Relaxed structures from a DFT study of aniline adsorbed on chlorinated rutile TiO2(110), with 2.6 terminal Cl and 2.6 bridging Cl per nm²

They can include metastable forms and reference structures, such as a clean host or a free molecule. Learned potentials proposed many of the starting structures, and made any amorphous part.

A slab (C6Cl6H19NO75Ti36), relaxed in r2SCAN+rVV10 with the first 54 atoms held:
143
Lattice="10.9719 0 0 3.3121 10.4601 0 0 0 32" pbc="T T F"
H 0.694 0.504 5
H 3.074 2.247 5
H 5.455 3.991 5
H 7.835 5.734 5
H 10.216 7.477 5
H 12.597 9.221 5
H 6.2 1.511 5.433
O 2.484 1.582 5.391
O 4.865 3.325 5.391
H 8.581 3.255 5.433
H 10.962 4.998 5.433
O 7.245 5.068 5.391
H 2.371 6.741 5.433
O 9.626 6.812 5.391
H 4.751 8.485 5.433
O 12.007 8.555 5.391
H 7.132 10.228 5.433
O 3.415 10.299 5.391
O 6.676 0.872 6.001
O 9.057 2.615 6.001
O 11.438 4.358 6.001
O 2.846 6.102 6.001
O 5.227 7.845 6.001
O 7.608 9.588 6.001
Ti 0 0 7.27
Ti 5.486 0 7.27
O 9.032 0.152 7.27
O 4.321 1.591 7.27
Ti 2.381 1.743 7.27
Ti 7.867 1.743 7.27
O 11.413 1.895 7.27
O 6.701 3.335 7.27
Ti 4.761 3.487 7.27
Ti 10.247 3.487 7.27
O 2.821 3.639 7.27
O 9.082 5.078 7.27
Ti 1.656 5.23 7.27
Ti 7.142 5.23 7.27
O 5.202 5.382 7.27
O 11.463 6.821 7.27
Ti 4.037 6.973 7.27
Ti 9.523 6.973 7.27
O 7.583 7.125 7.27
O 2.871 8.565 7.27
Ti 6.417 8.717 7.27
Ti 11.903 8.717 7.27
O 9.963 8.869 7.27
O 5.252 10.308 7.27
O 6.676 0.872 8.538
O 9.057 2.615 8.538
O 11.438 4.358 8.538
O 2.846 6.102 8.538
O 5.227 7.845 8.538
O 7.608 9.588 8.538
O 2.415 1.742 9.298
O 4.762 3.455 9.291
O 7.166 5.22 9.27
O 9.558 6.979 9.293
O 11.905 8.701 9.287
O 3.334 10.455 9.275
Ti 5.906 4.309 10.444
Ti 8.379 6.125 10.443
Ti 13.088 9.559 10.407
O 8.627 0.713 10.531
Ti 1.278 0.912 10.472
O 10.997 2.451 10.533
Ti 9.073 2.617 10.544
O 7.136 2.751 10.542
O 2.417 4.201 10.538
O 9.506 4.491 10.54
O 4.802 5.946 10.523
Ti 2.859 6.093 10.55
O 11.893 6.245 10.538
O 7.183 7.688 10.529
O 3.301 7.99 10.528
Ti 7.613 9.581 10.522
O 5.688 9.731 10.536
Ti 6.691 0.855 10.567
O 4.764 1.009 10.57
Ti 11.462 4.349 10.585
Ti 5.234 7.834 10.644
O 9.564 9.439 10.551
Ti 3.592 2.613 10.727
Ti 10.716 7.816 10.669
O 2.378 1.717 11.842
O 4.801 3.496 11.83
O 7.166 5.213 11.756
O 9.529 6.963 11.834
O 11.934 8.723 11.835
O 3.31 10.447 11.782
O 11.467 4.356 12.496
O 2.853 6.102 12.489
O 5.226 7.847 12.536
O 7.609 9.569 12.504
O 6.719 0.868 12.583
O 9.067 2.587 12.562
Ti 0.011 0.001 13.547
Ti 7.154 5.216 13.517
Ti 7.903 1.746 13.679
O 11.408 1.865 13.826
O 6.747 3.341 13.834
O 2.858 3.599 13.846
Ti 10.406 3.577 13.849
O 9.078 5.062 13.793
O 5.255 5.388 13.765
Ti 3.954 6.883 13.796
O 7.572 7.081 13.79
Ti 6.457 8.744 13.82
Ti 11.931 8.683 13.779
O 5.22 10.274 13.832
O 9.068 0.162 13.893
O 4.342 1.597 13.862
Ti 1.708 5.214 13.943
O 11.461 6.841 13.869
Ti 9.505 6.945 13.942
O 2.893 8.587 13.867
O 9.99 8.862 13.869
Ti 8.695 10.37 13.86
Ti 2.39 1.727 14.011
Ti 4.795 3.496 14.008
O 11.479 4.368 15.027
O 2.877 6.087 15.004
O 7.589 9.556 14.993
Cl 9.095 2.682 15.649
Cl 5.281 7.768 15.645
Cl 6.617 0.864 15.671
N 11.861 8.789 16.002
H 11.391 9.689 16.12
Cl 2.277 1.65 16.23
Cl 4.883 3.733 16.22
Cl 9.357 6.84 16.221
H 11.162 8.081 16.247
H 10.194 0.316 16.706
C 12.967 8.7 16.91
C 13.738 9.826 17.179
H 12.621 6.622 17.325
C 13.23 7.491 17.545
C 3.797 9.739 18.107
H 1.078 0.157 18.325
C 3.298 7.413 18.46
C 4.065 8.536 18.748
H 3.505 6.469 18.95
H 4.873 8.473 19.466

A slab (C6Cl6H19NO75Ti36), relaxed in r2SCAN+rVV10 with the first 54 atoms held:
143
Lattice="10.9719 0 0 3.3121 10.4601 0 0 0 32" pbc="T T F"
H 0.694 0.504 5
H 3.074 2.247 5
H 5.455 3.991 5
H 7.835 5.734 5
H 10.216 7.477 5
H 12.597 9.221 5
H 6.2 1.511 5.433
O 2.484 1.582 5.391
O 4.865 3.325 5.391
H 8.581 3.255 5.433
H 10.962 4.998 5.433
O 7.245 5.068 5.391
H 2.371 6.741 5.433
O 9.626 6.812 5.391
H 4.751 8.485 5.433
O 12.007 8.555 5.391
H 7.132 10.228 5.433
O 3.415 10.299 5.391
O 6.676 0.872 6.001
O 9.057 2.615 6.001
O 11.438 4.358 6.001
O 2.846 6.102 6.001
O 5.227 7.845 6.001
O 7.608 9.588 6.001
Ti 0 0 7.27
Ti 5.486 0 7.27
O 9.032 0.152 7.27
O 4.321 1.591 7.27
Ti 2.381 1.743 7.27
Ti 7.867 1.743 7.27
O 11.413 1.895 7.27
O 6.701 3.335 7.27
Ti 4.761 3.487 7.27
Ti 10.247 3.487 7.27
O 2.821 3.639 7.27
O 9.082 5.078 7.27
Ti 1.656 5.23 7.27
Ti 7.142 5.23 7.27
O 5.202 5.382 7.27
O 11.463 6.821 7.27
Ti 4.037 6.973 7.27
Ti 9.523 6.973 7.27
O 7.583 7.125 7.27
O 2.871 8.565 7.27
Ti 6.417 8.717 7.27
Ti 11.903 8.717 7.27
O 9.963 8.869 7.27
O 5.252 10.308 7.27
O 6.676 0.872 8.538
O 9.057 2.615 8.538
O 11.438 4.358 8.538
O 2.846 6.102 8.538
O 5.227 7.845 8.538
O 7.608 9.588 8.538
O 2.418 1.742 9.296
O 4.765 3.454 9.29
O 7.168 5.218 9.27
O 9.562 6.978 9.294
O 11.906 8.7 9.29
O 3.336 10.451 9.274
Ti 5.907 4.308 10.444
Ti 8.384 6.118 10.441
Ti 13.091 9.556 10.409
O 8.628 0.712 10.527
Ti 1.281 0.908 10.468
O 11 2.452 10.528
Ti 9.077 2.607 10.547
O 7.139 2.751 10.546
O 2.418 4.201 10.535
O 9.506 4.489 10.544
O 4.802 5.945 10.517
Ti 2.856 6.09 10.541
O 11.895 6.244 10.541
O 7.185 7.688 10.523
O 3.303 7.989 10.533
O 9.566 9.438 10.549
Ti 7.616 9.576 10.524
O 5.689 9.73 10.538
Ti 6.689 0.856 10.569
O 4.766 1.009 10.572
Ti 11.459 4.346 10.594
Ti 5.238 7.829 10.637
Ti 3.593 2.614 10.725
Ti 10.717 7.816 10.673
O 10.966 0.002 11.776
O 2.379 1.719 11.841
O 4.797 3.502 11.828
O 7.163 5.22 11.756
O 9.527 6.962 11.833
O 11.936 8.722 11.842
O 11.467 4.348 12.501
O 2.856 6.086 12.488
O 5.239 7.837 12.533
O 7.616 9.564 12.502
O 6.728 0.861 12.578
O 9.077 2.574 12.566
Ti 7.148 5.229 13.517
Ti 3.337 10.445 13.541
Ti 7.88 1.775 13.689
O 4.348 1.603 13.84
O 11.422 1.862 13.842
O 6.746 3.345 13.822
O 9.076 5.056 13.793
O 5.252 5.393 13.769
Ti 3.937 6.911 13.762
O 7.573 7.08 13.796
O 2.92 8.59 13.819
Ti 6.491 8.723 13.812
Ti 11.876 8.762 13.787
O 5.224 10.268 13.819
O 9.07 0.144 13.915
O 2.856 3.602 13.862
Ti 10.413 3.552 13.86
Ti 1.695 5.225 13.95
O 11.455 6.833 13.852
Ti 9.545 6.907 13.94
O 9.997 8.86 13.87
Ti 8.688 10.406 13.868
Ti 2.393 1.713 14.005
Ti 4.778 3.522 14.008
O 11.479 4.367 15.032
O 2.855 6.131 15.008
O 7.592 9.561 14.991
Cl 6.639 0.84 15.633
Cl 9.092 2.677 15.644
Cl 5.27 7.773 15.657
H 12.937 7.717 15.944
N 12.172 8.396 15.988
Cl 2.35 1.594 16.224
Cl 4.906 3.719 16.218
Cl 9.358 6.864 16.218
H 11.337 7.864 16.25
H 3.507 9.724 16.41
C 12.43 9.388 16.995
C 13.669 10.013 17.075
H 10.462 9.211 17.831
C 11.423 9.709 17.9
C 10.58 0.506 18.062
H 0.575 0.987 18.125
C 8.339 0.209 18.875
C 9.573 0.842 18.957
H 7.548 0.461 19.57
H 9.752 1.591 19.718

A slab (C6Cl6H19NO75Ti36), relaxed in r2SCAN+rVV10 with the first 54 atoms held:
143
Lattice="10.9719 0 0 3.3121 10.4601 0 0 0 32" pbc="T T F"
H 0.694 0.504 5
H 3.074 2.247 5
H 5.455 3.991 5
H 7.835 5.734 5
H 10.216 7.477 5
H 12.597 9.221 5
H 6.2 1.511 5.433
O 2.484 1.582 5.391
O 4.865 3.325 5.391
H 8.581 3.255 5.433
H 10.962 4.998 5.433
O 7.245 5.068 5.391
H 2.371 6.741 5.433
O 9.626 6.812 5.391
H 4.751 8.485 5.433
O 12.007 8.555 5.391
H 7.132 10.228 5.433
O 3.415 10.299 5.391
O 6.676 0.872 6.001
O 9.057 2.615 6.001
O 11.438 4.358 6.001
O 2.846 6.102 6.001
O 5.227 7.845 6.001
O 7.608 9.588 6.001
Ti 0 0 7.27
Ti 5.486 0 7.27
O 9.032 0.152 7.27
O 4.321 1.591 7.27
Ti 2.381 1.743 7.27
Ti 7.867 1.743 7.27
O 11.413 1.895 7.27
O 6.701 3.335 7.27
Ti 4.761 3.487 7.27
Ti 10.247 3.487 7.27
O 2.821 3.639 7.27
O 9.082 5.078 7.27
Ti 1.656 5.23 7.27
Ti 7.142 5.23 7.27
O 5.202 5.382 7.27
O 11.463 6.821 7.27
Ti 4.037 6.973 7.27
Ti 9.523 6.973 7.27
O 7.583 7.125 7.27
O 2.871 8.565 7.27
Ti 6.417 8.717 7.27
Ti 11.903 8.717 7.27
O 9.963 8.869 7.27
O 5.252 10.308 7.27
O 6.676 0.872 8.538
O 9.057 2.615 8.538
O 11.438 4.358 8.538
O 2.846 6.102 8.538
O 5.227 7.845 8.538
O 7.608 9.588 8.538
O 2.411 1.743 9.3
O 4.76 3.455 9.291
O 7.165 5.221 9.27
O 9.557 6.978 9.292
O 11.909 8.707 9.29
O 3.334 10.456 9.277
Ti 5.91 4.31 10.437
Ti 13.102 9.569 10.396
O 8.627 0.71 10.537
Ti 1.282 0.921 10.487
O 10.997 2.453 10.536
Ti 9.071 2.624 10.548
O 7.137 2.752 10.54
O 2.416 4.202 10.54
O 9.505 4.491 10.539
O 4.8 5.946 10.523
Ti 8.369 6.131 10.463
O 11.893 6.247 10.531
O 7.183 7.689 10.529
O 3.299 7.992 10.528
O 9.567 9.44 10.548
Ti 7.61 9.594 10.524
O 5.688 9.733 10.535
Ti 6.698 0.85 10.57
O 4.763 1.011 10.566
Ti 11.461 4.351 10.587
Ti 2.858 6.095 10.552
Ti 5.234 7.834 10.638
Ti 10.694 7.799 10.644
Ti 3.595 2.618 10.726
O 2.378 1.719 11.846
O 4.798 3.499 11.829
O 7.168 5.209 11.754
O 9.535 6.963 11.823
O 14.279 10.448 11.79
O 11.933 8.711 11.854
O 11.464 4.366 12.497
O 2.84 6.111 12.488
O 5.225 7.85 12.528
O 7.616 9.579 12.499
O 6.714 0.873 12.578
O 9.067 2.588 12.564
Ti 7.16 5.223 13.518
Ti 3.326 10.452 13.561
Ti 7.889 1.756 13.681
Ti 11.903 8.715 13.713
O 11.403 1.865 13.842
O 6.739 3.345 13.825
O 2.849 3.596 13.849
O 9.082 5.076 13.798
O 5.26 5.394 13.756
Ti 3.94 6.904 13.794
O 7.572 7.089 13.767
Ti 6.475 8.739 13.788
O 5.218 10.275 13.826
O 9.053 0.153 13.891
O 4.338 1.604 13.865
Ti 10.406 3.578 13.851
Ti 1.7 5.229 13.947
O 11.461 6.854 13.916
O 2.89 8.585 13.868
O 9.992 8.866 13.87
Ti 8.688 10.4 13.883
Ti 2.385 1.727 14.022
Ti 4.785 3.522 14.002
Ti 9.515 6.953 14.011
O 11.478 4.37 15.03
O 2.904 6.062 14.997
O 7.582 9.559 14.989
Cl 9.067 2.734 15.643
Cl 5.301 7.764 15.63
Cl 6.642 0.84 15.656
Cl 2.289 1.622 16.245
Cl 4.893 3.733 16.22
Cl 9.267 6.891 16.233
H 11.107 8.883 16.152
H 9.272 0.392 16.53
C 12.111 8.75 16.549
H 11.895 6.63 16.858
C 12.897 9.869 16.854
C 12.503 7.504 17.049
C 14.052 9.749 17.595
H 0.366 0.164 17.82
C 2.681 7.372 17.801
C 3.477 8.491 18.086
H 2.983 6.395 18.163
H 5.279 9.119 18.798
N 4.602 8.376 18.854
H 4.999 7.458 18.961
